Relaxed point defects in SbBi3S6 (P21/m)

Each is one defect in a periodic cell, named by the atoms that it adds and removes. Nearby atoms may have rearranged, and its site needn't be the most stable one. Unless it was free, the lattice is the bulk crystal's, which may come from another functional.

One Bi vacancy (Bi17S36Sb6, charge +1), loosely relaxed in r2SCAN+rVV10:
59
Lattice="0.0498 0 11.1013 11.3398 0 0.1125 0 11.8833 0" pbc="T T T"
Bi 1.804 6.977 0.241
Bi 1.707 3.051 0.44
Bi 1.768 10.927 0.416
S 7.094 3.002 0.594
S 7.008 6.92 0.712
S 7.034 10.84 0.674
S 10.708 6.959 1.51
S 10.71 3.05 1.648
S 10.773 10.908 1.647
Bi 5.867 1.024 1.913
Bi 5.732 4.906 1.893
Bi 5.688 8.933 1.933
S 2.424 8.834 2.133
S 2.415 1.053 2.183
S 2.406 5.005 2.151
Bi 0.086 1.037 3.498
S 8.065 0.996 3.476
S 8.005 4.961 3.473
S 7.986 8.905 3.475
Bi 0.146 5.011 3.614
Bi 0.178 8.943 3.674
S 5.128 2.957 4.177
S 5.106 6.933 4.229
S 5.124 10.93 4.184
S 1.45 10.932 4.836
S 1.444 3.024 4.878
S 1.386 6.962 5.004
Sb 7.415 2.965 5.114
Sb 7.412 6.921 5.121
Sb 7.417 10.858 5.121
Sb 3.99 1.024 5.969
Sb 3.957 5.05 6.002
Sb 3.955 8.922 6.012
S 10.004 1.007 6.291
S 9.915 8.973 6.341
S 9.88 4.864 6.43
S 6.251 1.013 6.979
S 6.245 4.961 6.971
S 6.257 8.941 6.966
Bi 0.111 2.954 7.182
Bi 0.059 10.886 7.245
Bi 11.122 6.921 7.609
S 3.306 2.997 7.654
S 3.368 6.966 7.688
S 3.344 10.922 7.656
S 9.126 11.201 9.085
Bi 5.503 2.997 9.199
Bi 5.663 6.955 9.181
S 8.895 7.065 9.157
Bi 5.57 10.939 9.206
S 0.56 0.956 9.624
S 0.509 4.938 9.673
S 0.632 8.968 9.69
S 9.864 1.01 10.05
S 4.27 1.018 10.471
S 4.273 5.017 10.461
S 4.316 8.922 10.457
Bi 9.597 9.18 10.908
Bi 9.58 5.198 11.045

One Bi vacancy (Bi17S36Sb6, charge +3), loosely relaxed in r2SCAN+rVV10:
59
Lattice="0.0498 0 11.1013 11.3398 0 0.1125 0 11.8833 0" pbc="T T T"
Bi 1.816 6.902 0.29
Bi 2.029 2.998 0.396
Bi 1.769 10.914 0.393
S 7.148 10.884 0.536
S 7.128 3.035 0.594
S 7.045 6.909 0.669
S 10.735 2.796 1.304
S 10.703 6.921 1.507
S 10.759 10.917 1.609
Bi 5.943 1.008 1.856
Bi 5.759 4.938 1.898
Bi 5.843 8.977 1.871
S 2.424 1.012 2.2
S 2.311 4.96 2.187
S 2.378 8.867 2.154
Bi 0.101 9.008 3.413
S 8.107 1.013 3.489
S 8.019 4.979 3.487
S 8.068 8.943 3.5
Bi 0.079 0.986 3.557
Bi 0.063 5.074 3.799
S 5.143 2.961 4.148
S 5.12 10.932 4.146
S 5.121 6.983 4.17
S 1.442 3.036 4.869
S 1.337 10.901 4.865
S 1.172 7.021 5.028
Sb 7.411 2.994 5.136
Sb 7.397 6.935 5.118
Sb 7.397 10.933 5.103
Sb 3.992 1.073 5.91
Sb 3.942 5.049 5.945
Sb 3.898 8.963 5.953
S 10.009 1.042 6.412
S 9.927 4.861 6.468
S 6.219 4.997 6.927
S 9.63 9.209 6.905
S 6.237 1.019 6.953
S 6.152 8.959 6.967
Bi 0.176 2.971 7.203
Bi 0.149 10.993 7.33
S 3.348 3.02 7.618
S 3.295 6.958 7.638
S 3.281 10.96 7.617
Bi 11.188 6.838 7.821
S 8.878 10.3 8.507
Bi 5.558 6.98 9.129
Bi 5.556 3.008 9.158
S 8.905 6.867 9.172
Bi 5.53 10.909 9.15
S 0.589 4.951 9.679
S 0.63 8.925 9.685
S 0.584 1.11 9.771
S 4.296 1.079 10.471
S 4.272 4.983 10.465
S 4.293 8.94 10.472
S 10.147 1.748 10.701
Bi 9.561 8.964 10.806
Bi 9.597 5.076 11.044

One Bi vacancy (Bi17S36Sb6, charge -1), loosely relaxed in r2SCAN+rVV10:
59
Lattice="0.0498 0 11.1013 11.3398 0 0.1125 0 11.8833 0" pbc="T T T"
Bi 1.824 2.948 0.317
Bi 1.726 6.926 0.297
Bi 1.783 10.888 0.327
S 7.101 10.668 0.587
S 7.187 3.108 0.697
S 6.977 6.91 0.757
S 10.758 2.972 1.503
S 10.725 6.918 1.546
S 10.731 10.872 1.51
Bi 5.747 4.862 1.93
Bi 5.699 8.99 1.87
S 2.424 0.978 2.107
S 2.439 4.947 2.105
S 2.411 8.895 2.113
S 7.654 1.07 3.452
S 8.031 4.949 3.519
S 7.897 8.883 3.489
Bi 0.19 1.016 3.582
Bi 0.204 4.973 3.628
Bi 0.182 8.897 3.643
S 5.016 10.833 4.324
S 5.062 6.775 4.439
S 5.057 3.198 4.478
S 1.452 2.973 4.879
S 1.44 6.939 4.925
S 1.414 10.915 4.885
Sb 7.525 2.9 5.133
Sb 7.355 11.05 5.148
Sb 7.471 6.967 5.155
Sb 4.005 9.057 6.012
Sb 3.966 1.007 6.055
S 9.941 0.973 6.247
Sb 4.427 4.91 6.264
S 9.978 4.895 6.264
S 9.929 8.887 6.254
S 6.284 0.969 6.96
S 6.247 8.9 7.055
S 6.596 4.984 7.224
Bi 11.246 2.941 7.492
Bi 11.195 10.859 7.508
Bi 11.167 6.913 7.557
S 3.463 3.09 7.673
S 3.401 6.687 7.654
S 3.344 10.962 7.706
S 8.984 2.944 9.031
S 8.864 6.93 9.044
S 8.939 10.905 9.025
Bi 5.712 6.95 9.269
Bi 5.669 10.922 9.281
Bi 5.86 2.946 9.507
S 0.608 0.967 9.646
S 0.604 4.947 9.615
S 0.596 8.892 9.599
S 4.265 8.918 10.41
S 4.379 1.034 10.473
S 4.384 4.906 10.533
Bi 9.479 8.958 10.841
Bi 9.572 0.984 10.855
Bi 9.524 4.899 10.857

One Bi vacancy (Bi17S36Sb6, charge -3), relaxed in r2SCAN+rVV10:
59
Lattice="0.0498 0 11.1013 11.3398 0 0.1125 0 11.8833 0" pbc="T T T"
Bi 1.738 6.926 0.305
Bi 1.82 2.954 0.362
Bi 1.823 10.909 0.367
S 7.183 3.148 0.586
S 7.183 10.676 0.587
S 6.983 6.906 0.754
S 10.742 2.983 1.526
S 10.746 10.875 1.523
S 10.742 6.93 1.566
Bi 5.773 4.847 1.92
Bi 5.778 8.983 1.93
S 2.422 4.947 2.143
S 2.427 8.904 2.141
S 2.385 0.987 2.154
S 7.992 0.995 3.461
S 8.027 4.924 3.508
S 8.03 8.924 3.502
Bi 0.098 1.007 3.63
Bi 0.18 4.985 3.661
Bi 0.186 8.911 3.657
S 5.13 6.931 4.242
S 5.127 2.991 4.298
S 5.133 10.873 4.285
S 1.42 2.973 4.882
S 1.431 6.951 4.94
S 1.421 10.933 4.884
Sb 7.463 2.869 5.099
Sb 7.461 10.986 5.09
Sb 7.397 6.92 5.174
Sb 4.015 0.999 6.031
Sb 4.016 4.882 6.01
Sb 4.012 8.998 6.024
S 10.017 0.964 6.335
S 9.978 4.902 6.305
S 9.983 8.908 6.303
S 6.305 0.986 6.982
S 6.266 5.002 7.041
S 6.265 8.87 7.047
Bi 11.288 2.964 7.549
Bi 11.294 10.852 7.545
Bi 11.173 6.91 7.626
S 3.385 2.951 7.694
S 3.332 6.941 7.708
S 3.387 10.923 7.707
S 9.004 2.952 9.032
S 8.861 6.926 9.043
S 9.008 10.904 9.032
Bi 5.559 6.943 9.127
Bi 5.678 2.949 9.353
Bi 5.684 10.932 9.352
S 0.617 0.983 9.689
S 0.604 4.96 9.661
S 0.606 8.887 9.653
S 4.299 4.908 10.505
S 4.311 8.979 10.506
S 4.455 1 10.615
Bi 9.558 0.982 10.87
Bi 9.453 4.889 10.874
Bi 9.46 8.957 10.865

One Bi vacancy (Bi17S36Sb6, charge -5), loosely relaxed in r2SCAN+rVV10:
59
Lattice="0.0498 0 11.1013 11.3398 0 0.1125 0 11.8833 0" pbc="T T T"
Bi 1.831 2.951 0.349
Bi 1.978 6.965 0.266
Bi 1.82 10.948 0.348
S 7.066 6.923 0.705
S 7.182 10.727 0.731
S 7.177 3.074 0.752
S 10.727 2.979 1.508
S 10.791 6.932 1.526
S 10.726 10.889 1.509
Bi 5.746 4.925 1.934
Bi 5.718 8.908 1.885
S 2.293 0.993 2.18
S 2.398 4.937 2.156
S 2.394 8.929 2.157
S 7.992 0.983 3.468
S 8.031 4.969 3.499
S 8.024 8.899 3.494
Bi 0.121 5.01 3.593
Bi 0.098 8.878 3.599
Bi 11.32 1.009 3.711
S 5.103 3.035 4.196
S 5.113 6.93 4.227
S 5.092 10.827 4.208
S 1.338 2.973 4.837
S 1.342 10.927 4.828
S 1.4 6.958 4.889
Sb 7.403 2.888 5.089
Sb 7.4 10.96 5.073
Sb 7.359 6.934 5.217
Sb 3.896 0.989 6.028
Sb 4.018 4.825 6.028
Sb 4.017 9.044 6.037
S 9.989 4.916 6.307
S 9.997 8.898 6.306
S 10.019 0.957 6.369
S 6.252 1.006 6.797
S 6.266 4.954 7
S 6.26 8.9 7.021
Bi 0.045 10.856 7.378
Bi 11.357 2.969 7.514
Bi 11.223 6.905 7.584
S 3.358 2.895 7.674
S 3.326 6.926 7.706
S 3.361 10.983 7.679
S 9.034 2.998 9.015
S 8.93 6.928 9.04
S 9.047 10.855 9.012
Bi 5.513 6.929 9.225
Bi 6.068 11.342 9.545
Bi 5.973 2.562 9.602
S 0.59 0.99 9.67
S 0.633 4.96 9.656
S 0.637 8.89 9.662
S 4.286 5.003 10.591
S 4.266 8.838 10.574
S 4.251 0.968 10.762
Bi 9.452 0.976 10.776
Bi 9.53 4.931 10.881
Bi 9.53 8.903 10.885

One Bi vacancy (Bi17S36Sb6, charge +2, atomic moments summing to 0.7 μB), loosely relaxed in r2SCAN+rVV10:
59
Lattice="0.0498 0 11.1013 11.3398 0 0.1125 0 11.8833 0" pbc="T T T"
Bi 1.823 6.971 0.193
Bi 1.728 3.079 0.461
Bi 1.782 10.879 0.487
S 7.102 3.004 0.574
S 7.025 6.932 0.694
S 7.037 10.844 0.659
S 10.687 6.979 1.461
S 10.708 3.056 1.632
S 10.746 10.891 1.654
Bi 5.876 1.021 1.901
Bi 5.76 4.915 1.893
Bi 5.706 8.941 1.927
S 2.379 5.058 2.139
S 2.396 8.852 2.144
S 2.389 1.044 2.195
Bi 0.046 1.035 3.488
S 8.072 1.005 3.476
S 8.016 4.97 3.473
S 7.994 8.906 3.475
Bi 0.121 5.028 3.634
Bi 0.131 8.936 3.71
S 5.136 2.966 4.166
S 5.109 6.937 4.225
S 5.13 10.941 4.169
S 1.449 3.047 4.819
S 1.43 10.937 4.823
S 1.392 6.971 4.984
Sb 7.418 2.97 5.119
Sb 7.41 6.93 5.125
Sb 7.418 10.865 5.114
Sb 4.002 1.029 5.954
Sb 3.971 5.052 5.991
Sb 3.961 8.931 6.006
S 10.013 1.048 6.346
S 9.906 4.885 6.413
S 9.925 8.992 6.357
S 6.253 1.017 6.975
S 6.246 4.97 6.977
S 6.256 8.951 6.964
Bi 0.163 3.008 7.133
Bi 0.101 10.903 7.213
S 3.297 2.992 7.642
Bi 11.15 6.94 7.612
S 3.332 10.934 7.646
S 3.363 6.974 7.676
S 8.909 7.029 9.138
S 9.116 11.187 9.088
Bi 5.488 3 9.202
Bi 5.652 6.965 9.167
Bi 5.543 10.947 9.217
S 0.51 0.974 9.642
S 0.524 4.946 9.684
S 0.613 8.987 9.675
S 9.907 0.772 10.256
S 4.248 1.026 10.479
S 4.27 5.033 10.463
S 4.3 8.927 10.463
Bi 9.597 9.016 10.92
Bi 9.575 5.139 11.056

One Bi vacancy (Bi17S36Sb6, charge +4, atomic moments summing to 0.7 μB), loosely relaxed in r2SCAN+rVV10:
59
Lattice="0.0498 0 11.1013 11.3398 0 0.1125 0 11.8833 0" pbc="T T T"
Bi 1.798 6.882 0.24
Bi 2.086 3.022 0.414
Bi 1.823 10.87 0.422
S 7.149 10.896 0.527
S 7.13 3.038 0.578
S 7.03 6.899 0.654
S 10.76 2.846 1.355
S 10.704 6.95 1.509
S 10.762 10.917 1.589
Bi 5.935 1.014 1.841
Bi 5.747 4.934 1.9
Bi 5.858 8.989 1.873
S 2.353 8.852 2.137
S 2.435 1.006 2.193
S 2.317 4.997 2.182
Bi 0.079 9.001 3.423
S 8.111 1.011 3.479
S 8.021 4.978 3.477
S 8.076 8.939 3.492
Bi 0.093 1 3.612
Bi 0.052 5.096 3.796
S 5.143 2.965 4.148
S 5.126 10.923 4.13
S 5.124 6.984 4.164
S 1.465 3.05 4.834
S 1.356 10.892 4.845
S 1.146 7.058 5.022
Sb 7.418 2.979 5.123
Sb 7.401 6.929 5.109
Sb 7.401 10.935 5.092
Sb 4 1.066 5.905
Sb 3.953 5.032 5.933
Sb 3.897 8.958 5.944
S 10.04 1.043 6.377
S 9.942 4.849 6.46
S 6.244 1.012 6.944
S 6.219 5.002 6.925
S 9.626 9.216 6.908
S 6.143 8.955 6.977
Bi 0.201 2.982 7.163
Bi 0.169 10.965 7.294
S 3.349 3.009 7.608
S 3.268 6.955 7.623
S 3.276 10.962 7.609
Bi 11.198 6.818 7.849
S 8.879 10.336 8.489
S 8.884 6.891 9.15
Bi 5.525 6.982 9.092
Bi 5.523 10.906 9.134
Bi 5.562 3.007 9.152
S 0.495 4.923 9.699
S 0.625 8.944 9.67
S 0.572 1.122 9.82
S 4.292 1.089 10.471
S 4.254 4.966 10.466
S 4.289 8.945 10.474
Bi 9.551 9.009 10.783
S 10.261 1.489 11.003
Bi 9.471 5.2 11.09

One Bi vacancy (Bi17S36Sb6, charge -2, atomic moments summing to 0.7 μB), relaxed in r2SCAN+rVV10:
59
Lattice="0.0498 0 11.1013 11.3398 0 0.1125 0 11.8833 0" pbc="T T T"
Bi 1.812 2.965 0.35
Bi 1.731 6.927 0.308
Bi 1.813 10.903 0.357
S 7.174 3.116 0.629
S 7.16 10.694 0.598
S 6.989 6.907 0.766
S 10.745 2.978 1.53
S 10.748 10.874 1.528
S 10.737 6.931 1.574
Bi 5.753 4.851 1.921
Bi 5.754 8.982 1.919
S 2.415 0.989 2.134
S 2.424 4.948 2.135
S 2.434 8.902 2.132
S 7.935 1.002 3.48
S 8.022 4.917 3.514
S 8.02 8.94 3.499
Bi 0.158 1.006 3.607
Bi 0.18 4.978 3.661
Bi 0.195 8.909 3.656
S 5.114 3.022 4.314
S 5.122 6.926 4.253
S 5.101 10.867 4.295
S 1.431 2.975 4.891
S 1.432 6.938 4.946
S 1.436 10.926 4.89
Sb 7.449 2.898 5.124
Sb 7.423 10.967 5.101
Sb 7.408 6.922 5.155
Sb 4.052 4.899 6.037
Sb 4.009 8.997 6.034
Sb 3.992 1.002 6.052
S 10.004 0.963 6.306
S 9.97 4.902 6.297
S 9.976 8.907 6.286
S 6.295 0.981 6.978
S 6.311 4.989 7.027
S 6.274 8.883 7.036
Bi 11.27 2.957 7.539
Bi 11.27 10.857 7.538
Bi 11.163 6.91 7.623
S 3.401 2.977 7.7
S 3.347 6.93 7.713
S 3.385 10.926 7.717
S 8.989 2.952 9.033
S 8.991 10.902 9.032
S 8.857 6.925 9.051
Bi 5.594 6.937 9.152
Bi 5.703 10.916 9.331
Bi 5.733 2.958 9.377
S 0.602 8.887 9.644
S 0.62 0.982 9.672
S 0.596 4.959 9.656
S 4.317 4.913 10.504
S 4.319 8.958 10.486
S 4.456 1.004 10.568
Bi 9.568 0.981 10.862
Bi 9.464 4.89 10.875
Bi 9.469 8.952 10.864

One Bi vacancy (Bi17S36Sb6, charge -4, atomic moments summing to 0.6 μB), relaxed in r2SCAN+rVV10:
59
Lattice="0.0498 0 11.1013 11.3398 0 0.1125 0 11.8833 0" pbc="T T T"
Bi 1.804 2.96 0.34
Bi 1.819 6.96 0.291
Bi 1.806 10.936 0.339
S 7.173 3.123 0.632
S 7.17 10.689 0.638
S 7.023 6.907 0.738
S 10.717 2.977 1.515
S 10.767 6.935 1.548
S 10.725 10.893 1.512
Bi 5.761 4.885 1.939
Bi 5.735 8.925 1.919
S 2.359 0.996 2.142
S 2.403 4.946 2.131
S 2.408 8.927 2.131
S 7.983 0.989 3.462
S 8.031 4.94 3.511
S 8.03 8.901 3.501
Bi 0.076 1.009 3.61
Bi 0.157 4.992 3.631
Bi 0.146 8.906 3.634
S 5.114 3.02 4.272
S 5.135 6.923 4.259
S 5.116 10.836 4.267
S 1.396 2.977 4.859
S 1.426 6.957 4.909
S 1.404 10.932 4.855
Sb 7.436 2.862 5.107
Sb 7.438 10.976 5.084
Sb 7.406 6.924 5.188
Sb 3.963 0.988 6.044
Sb 4.024 4.856 6.036
Sb 4.02 9.015 6.053
S 10.024 0.963 6.339
S 9.989 4.906 6.3
S 9.996 8.91 6.298
S 6.287 0.99 6.921
S 6.272 4.97 7.058
S 6.27 8.888 7.065
Bi 11.321 2.958 7.547
Bi 11.336 10.869 7.535
Bi 11.193 6.908 7.596
S 3.384 2.918 7.701
S 3.333 6.935 7.731
S 3.398 10.952 7.718
S 9.016 2.969 9.013
S 8.887 6.928 9.035
S 9.022 10.878 9.012
Bi 5.555 6.941 9.165
Bi 5.753 2.85 9.444
Bi 5.815 11.051 9.427
S 0.618 8.891 9.65
S 0.586 0.984 9.67
S 0.619 4.967 9.652
S 4.323 4.905 10.532
S 4.336 8.967 10.519
S 4.39 0.99 10.668
Bi 9.459 0.972 10.834
Bi 9.479 4.895 10.868
Bi 9.48 8.936 10.866

One Sb vacancy (Bi18S36Sb5, charge +1), loosely relaxed in r2SCAN+rVV10:
59
Lattice="0.0498 0 11.1013 11.3398 0 0.1125 0 11.8833 0" pbc="T T T"
Bi 1.794 2.992 0.227
Bi 1.823 6.941 0.248
Bi 1.909 10.871 0.237
S 6.995 2.997 0.787
S 7.08 6.893 0.815
S 7.252 11.085 1.251
S 10.794 2.994 1.526
S 10.803 6.966 1.509
S 10.892 10.913 1.488
Bi 5.537 4.968 1.816
Bi 5.479 1.148 1.995
S 2.515 1.026 2.075
S 2.453 4.977 2.069
S 2.497 8.92 2.084
Bi 5.726 8.832 2.204
S 8.056 0.227 2.878
Bi 0.279 1.03 3.633
Bi 0.259 4.991 3.618
S 8.013 8.666 3.556
Bi 0.257 8.97 3.596
S 7.243 4.093 4.051
S 5.354 3.258 4.214
S 4.982 6.899 4.335
S 5.14 10.818 4.252
S 1.482 3.033 4.922
S 1.453 6.971 4.926
S 1.496 10.937 4.931
Sb 7.498 10.591 5.03
Sb 7.227 6.405 5.296
S 9.853 0.998 6.119
Sb 3.966 9.014 6.06
Sb 4.106 1.174 6.184
S 9.858 4.961 6.178
Sb 3.82 5.124 6.246
S 9.922 8.924 6.222
S 6.278 8.94 7.021
S 6.375 1.12 7.084
S 6.136 5.056 7.155
Bi 11.066 2.961 7.428
Bi 11.115 10.938 7.429
Bi 11.133 6.919 7.472
S 3.443 11.039 7.725
S 3.381 2.982 7.837
S 3.325 7.085 7.839
Bi 5.791 10.993 8.983
S 8.889 2.998 9.075
S 8.911 6.968 9.072
S 8.901 10.929 9.103
Bi 5.787 2.971 9.245
Bi 5.716 7.046 9.315
S 0.648 1.022 9.597
S 0.62 4.972 9.599
S 0.638 8.944 9.598
S 4.458 1.04 10.52
S 4.344 5.032 10.467
S 4.567 9.114 10.59
Bi 9.66 1.034 10.849
Bi 9.599 4.993 10.842
Bi 9.64 8.934 10.863

One Sb vacancy (Bi18S36Sb5, charge +3), loosely relaxed in r2SCAN+rVV10:
59
Lattice="0.0498 0 11.1013 11.3398 0 0.1125 0 11.8833 0" pbc="T T T"
Bi 1.766 2.974 0.215
Bi 1.804 6.909 0.238
Bi 1.877 10.867 0.199
S 6.985 3.078 0.837
S 7.042 6.919 0.913
S 7.305 11.2 1.279
S 10.793 2.964 1.525
S 10.805 6.933 1.524
S 10.902 10.886 1.492
Bi 5.432 4.988 1.776
Bi 5.453 1.138 1.898
S 2.534 0.996 2.037
S 2.477 4.937 2.062
S 2.539 8.889 2.06
Bi 5.594 8.892 2.226
S 8.106 0.382 2.886
Bi 0.308 0.979 3.627
Bi 0.262 4.954 3.637
Bi 0.308 8.929 3.594
S 7.999 8.92 3.556
S 5.117 6.981 4.241
S 5.092 10.955 4.23
S 5.117 3.118 4.348
S 1.503 3.005 4.932
S 1.495 6.931 4.941
S 1.501 10.895 4.946
Sb 7.443 10.937 5.006
S 6.913 3.801 5.094
Sb 7.376 7.193 5.309
S 9.861 0.973 6.093
Sb 4.02 1.128 6.115
S 9.848 4.924 6.136
Sb 3.756 5.016 6.126
Sb 3.935 8.905 6.064
S 9.91 8.85 6.197
S 6.275 4.9 6.782
S 6.341 8.913 6.91
S 6.298 1.102 7.061
Bi 11.06 2.951 7.409
Bi 11.085 10.907 7.434
Bi 11.132 6.869 7.451
S 3.451 10.861 7.741
S 3.396 3.06 7.806
S 3.528 6.944 7.782
Bi 5.755 11.043 8.984
S 8.877 2.968 9.064
S 8.916 6.929 9.077
S 8.887 10.896 9.091
Bi 5.836 3.013 9.16
Bi 5.867 7.09 9.464
S 0.667 0.973 9.56
S 0.606 4.932 9.597
S 0.655 8.905 9.575
S 4.488 1.041 10.434
S 4.377 5.082 10.45
S 4.621 9.073 10.579
Bi 9.67 0.991 10.815
Bi 9.67 8.903 10.843
Bi 9.6 4.942 10.86

One Sb vacancy (Bi18S36Sb5, charge -1), relaxed in r2SCAN+rVV10:
59
Lattice="0.0498 0 11.1013 11.3398 0 0.1125 0 11.8833 0" pbc="T T T"
Bi 1.814 2.938 0.304
Bi 1.784 6.932 0.287
Bi 1.85 10.866 0.319
S 7.063 3.045 0.735
S 7.051 10.875 0.683
S 7.062 6.928 0.751
S 10.774 2.966 1.526
S 10.752 6.922 1.534
S 10.801 10.887 1.522
Bi 5.574 4.966 1.839
Bi 5.79 8.929 1.999
S 2.476 0.993 2.116
Bi 5.95 1.04 2.129
S 2.434 4.948 2.11
S 2.439 8.89 2.119
S 8.184 0.851 3.442
S 8.021 8.847 3.491
Bi 0.212 1.008 3.627
Bi 0.185 8.929 3.627
Bi 0.222 4.949 3.652
S 7.317 4.3 3.989
S 5.507 3.301 4.191
S 5.185 10.894 4.235
S 4.983 6.958 4.271
S 1.457 3.003 4.926
S 1.433 6.939 4.917
S 1.46 10.901 4.887
Sb 7.572 10.887 4.976
Sb 7.205 6.681 5.292
Sb 3.995 9.016 6.032
Sb 3.892 5.069 6.121
Sb 4.141 1.09 6.194
S 9.874 4.927 6.218
S 9.959 0.944 6.25
S 9.936 8.894 6.255
S 6.265 8.866 7.001
S 6.376 1.074 7.148
S 6.178 5.072 7.092
Bi 11.125 2.955 7.496
Bi 11.141 6.888 7.502
Bi 11.217 10.874 7.484
S 3.286 7.015 7.736
S 3.405 11.019 7.694
S 3.378 3.002 7.775
S 8.915 2.955 9.066
S 8.9 6.927 9.054
S 8.97 10.888 9.061
Bi 5.711 2.953 9.218
Bi 5.613 7.004 9.195
Bi 5.727 10.961 9.241
S 0.631 0.988 9.639
S 0.614 4.942 9.621
S 0.612 8.895 9.654
S 4.43 1.045 10.524
S 4.308 5.002 10.465
S 4.31 9.003 10.483
Bi 9.584 4.932 10.834
Bi 9.616 0.957 10.875
Bi 9.57 8.902 10.862

One Sb vacancy (Bi18S36Sb5, charge -3), loosely relaxed in r2SCAN+rVV10:
59
Lattice="0.0498 0 11.1013 11.3398 0 0.1125 0 11.8833 0" pbc="T T T"
Bi 1.836 6.933 0.343
Bi 1.833 10.883 0.335
Bi 1.877 2.969 0.375
S 7.13 2.96 0.74
S 6.988 6.94 0.67
S 6.987 10.861 0.677
S 10.79 2.974 1.547
S 10.778 6.931 1.543
S 10.776 10.895 1.542
Bi 5.67 8.901 1.864
Bi 5.914 1.016 2.131
Bi 5.914 4.92 2.134
S 2.43 0.977 2.165
S 2.427 4.957 2.171
S 2.406 8.91 2.166
S 8.151 0.877 3.478
S 8.145 5.049 3.493
S 8.013 8.907 3.469
Bi 0.137 0.997 3.649
Bi 0.133 4.977 3.655
Bi 0.137 8.928 3.683
S 5.154 6.888 4.197
S 5.159 10.943 4.205
S 5.168 2.98 4.357
S 1.375 2.989 4.926
S 1.401 6.959 4.918
S 1.404 10.905 4.916
Sb 7.487 6.859 5.045
Sb 7.5 10.949 5.033
Sb 4.104 1.142 5.901
Sb 4.091 4.831 5.885
Sb 3.888 8.937 6.197
S 9.941 0.957 6.309
S 9.937 4.937 6.312
S 9.952 8.89 6.321
S 6.262 0.985 7.082
S 6.249 4.995 7.071
S 6.186 8.921 7.071
Bi 11.181 2.952 7.54
S 3.379 2.988 7.644
Bi 11.205 6.892 7.564
Bi 11.21 10.893 7.555
S 3.247 6.977 7.722
S 3.264 10.872 7.734
S 8.946 2.971 9.089
Bi 5.533 6.886 9.105
S 8.937 6.93 9.085
S 8.941 10.893 9.085
Bi 5.561 10.959 9.117
Bi 5.616 2.986 9.167
S 0.627 0.995 9.68
S 0.626 4.943 9.682
S 0.591 8.907 9.706
S 4.333 1.056 10.51
S 4.33 4.93 10.521
S 4.272 8.946 10.538
Bi 9.587 0.988 10.892
Bi 9.585 4.938 10.888
Bi 9.533 8.905 10.889

One Sb vacancy (Bi18S36Sb5, charge +4, atomic moments summing to 0.7 μB), loosely relaxed in r2SCAN+rVV10:
59
Lattice="0.0498 0 11.1013 11.3398 0 0.1125 0 11.8833 0" pbc="T T T"
Bi 1.761 2.974 0.206
Bi 1.791 6.909 0.233
Bi 1.867 10.866 0.2
S 6.968 3.083 0.827
S 7.037 6.93 0.9
S 7.306 11.217 1.288
S 10.795 2.958 1.521
S 10.805 6.935 1.529
S 10.9 10.873 1.503
Bi 5.418 5.02 1.72
Bi 5.42 1.118 1.858
S 2.531 0.99 2.028
S 2.489 4.926 2.053
S 2.557 8.882 2.055
Bi 5.586 8.895 2.239
S 8.102 0.417 2.882
S 8.023 8.957 3.535
Bi 0.306 0.971 3.624
Bi 0.269 4.943 3.631
Bi 0.333 8.927 3.577
S 5.091 10.968 4.239
S 5.179 6.99 4.262
S 5.041 3.108 4.373
S 1.51 2.994 4.934
S 1.511 6.912 4.952
S 1.501 10.897 4.957
Sb 7.455 10.983 4.999
S 6.774 3.653 5.211
Sb 7.481 7.309 5.332
Sb 3.967 8.898 5.991
S 9.856 0.973 6.084
S 9.84 4.909 6.117
Sb 3.703 5.06 6.149
Sb 4.012 1.091 6.193
S 9.906 8.83 6.184
S 6.246 4.896 6.791
S 6.347 8.937 6.919
S 6.32 1.083 7.067
Bi 11.066 2.95 7.394
Bi 11.067 10.906 7.435
Bi 11.125 6.853 7.453
S 3.484 10.887 7.726
S 3.398 3.05 7.812
S 3.523 6.98 7.771
Bi 5.801 11.032 9.009
S 8.875 2.964 9.063
S 8.908 6.922 9.073
S 8.879 10.89 9.096
Bi 5.863 3.014 9.216
S 0.669 0.954 9.548
Bi 5.88 7.105 9.457
S 0.612 4.93 9.586
S 0.644 8.898 9.568
S 4.488 1.041 10.422
S 4.371 5.079 10.415
S 4.626 9.085 10.566
Bi 9.678 0.993 10.811
Bi 9.667 8.89 10.844
Bi 9.609 4.931 10.856

One Sb vacancy (Bi18S36Sb5, charge -2, atomic moments summing to 0.7 μB), relaxed in r2SCAN+rVV10:
59
Lattice="0.0498 0 11.1013 11.3398 0 0.1125 0 11.8833 0" pbc="T T T"
Bi 1.826 6.934 0.34
Bi 1.828 10.889 0.34
Bi 1.853 2.966 0.366
S 7.1 2.971 0.744
S 6.97 6.941 0.681
S 6.982 10.866 0.683
S 10.778 2.974 1.543
S 10.774 6.928 1.546
S 10.775 10.896 1.545
Bi 5.651 8.909 1.875
Bi 5.889 0.997 2.096
Bi 5.843 4.948 2.082
S 2.439 0.986 2.163
S 2.43 4.95 2.164
S 2.418 8.91 2.158
S 8.123 0.887 3.466
S 8.049 4.998 3.502
S 7.979 8.893 3.45
Bi 0.148 1.008 3.656
Bi 0.146 4.963 3.663
Bi 0.154 8.928 3.678
S 5.111 6.894 4.222
S 5.14 10.944 4.226
S 5.264 2.987 4.436
S 1.399 2.991 4.936
S 1.407 6.95 4.92
S 1.414 10.914 4.915
Sb 7.461 6.853 5.042
Sb 7.504 10.949 5.017
Sb 4.16 1.124 5.992
Sb 4.082 4.862 5.96
Sb 3.918 8.94 6.148
S 9.929 0.957 6.294
S 9.917 4.931 6.293
S 9.936 8.892 6.297
S 6.326 0.989 7.096
S 6.263 4.991 7.074
S 6.198 8.922 7.061
Bi 11.161 2.951 7.534
Bi 11.178 6.893 7.546
Bi 11.192 10.892 7.539
S 3.393 2.96 7.681
S 3.274 6.952 7.698
S 3.31 10.934 7.696
S 8.933 2.967 9.09
Bi 5.564 6.9 9.105
S 8.92 6.93 9.084
S 8.934 10.892 9.083
Bi 5.605 10.95 9.137
Bi 5.667 2.984 9.224
S 0.621 0.99 9.673
S 0.618 4.945 9.672
S 0.602 8.904 9.693
S 4.353 1.045 10.511
S 4.325 4.934 10.494
S 4.267 8.952 10.493
Bi 9.592 0.982 10.892
Bi 9.585 4.941 10.887
Bi 9.556 8.905 10.881
